Relaxed surfaces of Ni3Au5Ca8 (Cmm2)

Miller indices refer to the conventional cell with roughly a = 8.7 Å, b = 8.2 Å, c = 10.8 Å. A slab's termination, or an adsorbate's site, needn't be the most stable one. Unless it was free, the lattice is the bulk crystal's, which may come from another functional.

A (001) slab (5 Au, 8 Ca and 3 Ni atoms), relaxed in RPBE with the first 8 atoms held:
16
Lattice="6.1109 0 0 -0.4258 6.0961 0 0 0 23.6393" pbc="T T F"
Ca 3.055 0 6.322
Ca -0.213 3.048 6.322
Au 2.843 3.048 6.861
Ni 0 0 7.199
Au 4.552 1.454 8.656
Au 1.134 4.642 8.656
Ca 1.45 1.555 9.447
Ca 4.235 4.541 9.447
Ca 4.494 1.508 11.798
Ca 1.191 4.588 11.798
Ni 1.421 1.524 12.654
Ni 4.264 4.572 12.654
Au 3.055 0 14.069
Au -0.213 3.048 14.069
Ca 0 0 14.779
Ca 2.843 3.048 14.774

A (001) slab with CO added as an adsorbate (5 Au, 1 C, 8 Ca, 3 Ni and 1 O atoms), relaxed in RPBE with the first 8 atoms held:
18
Lattice="6.1109 0 0 -0.4258 6.0961 0 0 0 23.6393" pbc="T T F"
Ca 0 0 6.373
Ca 2.843 3.048 6.388
Au 3.055 0 7.084
Au -0.213 3.048 7.084
Ni 1.417 1.52 8.511
Ni 4.268 4.577 8.511
Ca 4.496 1.506 9.347
Ca 1.189 4.59 9.347
Ca 1.459 1.578 11.688
Ca 4.215 4.536 11.73
Au 4.574 1.417 12.517
Au 1.082 4.704 12.529
Ni 0.021 0.001 14.22
Au 2.798 3.038 14.211
Ca 5.864 3.035 14.84
Ca 2.998 0.007 14.98
C 5.607 0.064 15.869
O 4.814 0.039 16.799

A (001) slab with CO added as an adsorbate (5 Au, 1 C, 8 Ca, 3 Ni and 1 O atoms), relaxed in RPBE with the first 8 atoms held:
18
Lattice="6.1109 0 0 -0.4258 6.0961 0 0 0 23.6393" pbc="T T F"
Ca 0 0 6.373
Ca 2.843 3.048 6.388
Au 3.055 0 7.084
Au -0.213 3.048 7.084
Ni 1.417 1.52 8.511
Ni 4.268 4.577 8.511
Ca 4.496 1.506 9.347
Ca 1.189 4.59 9.347
Ca 1.467 1.573 11.7
Ca 4.216 4.52 11.7
Au 4.613 1.394 12.529
Au 1.069 4.699 12.529
Au 2.841 3.046 14.212
Ni 5.684 6.095 14.299
Ca 5.896 3.046 14.848
Ca 2.627 6.094 14.848
C 5.682 6.093 16.036
O 5.681 6.092 17.233

A (001) slab (5 Au, 8 Ca and 3 Ni atoms), relaxed in RPBE with the first 8 atoms held:
16
Lattice="6.1109 0 0 -0.4258 6.0961 0 0 0 23.6393" pbc="T T F"
Ca 0 0 6.373
Ca 2.843 3.048 6.388
Au 3.055 0 7.084
Au -0.213 3.048 7.084
Ni 1.417 1.52 8.511
Ni 4.268 4.577 8.511
Ca 4.496 1.506 9.347
Ca 1.189 4.59 9.347
Ca 1.451 1.556 11.703
Ca 4.231 4.537 11.703
Au 4.537 1.464 12.501
Au 1.144 4.628 12.501
Ni 5.684 6.094 13.937
Au 2.841 3.046 14.327
Ca 5.896 3.046 14.819
Ca 2.628 6.094 14.819
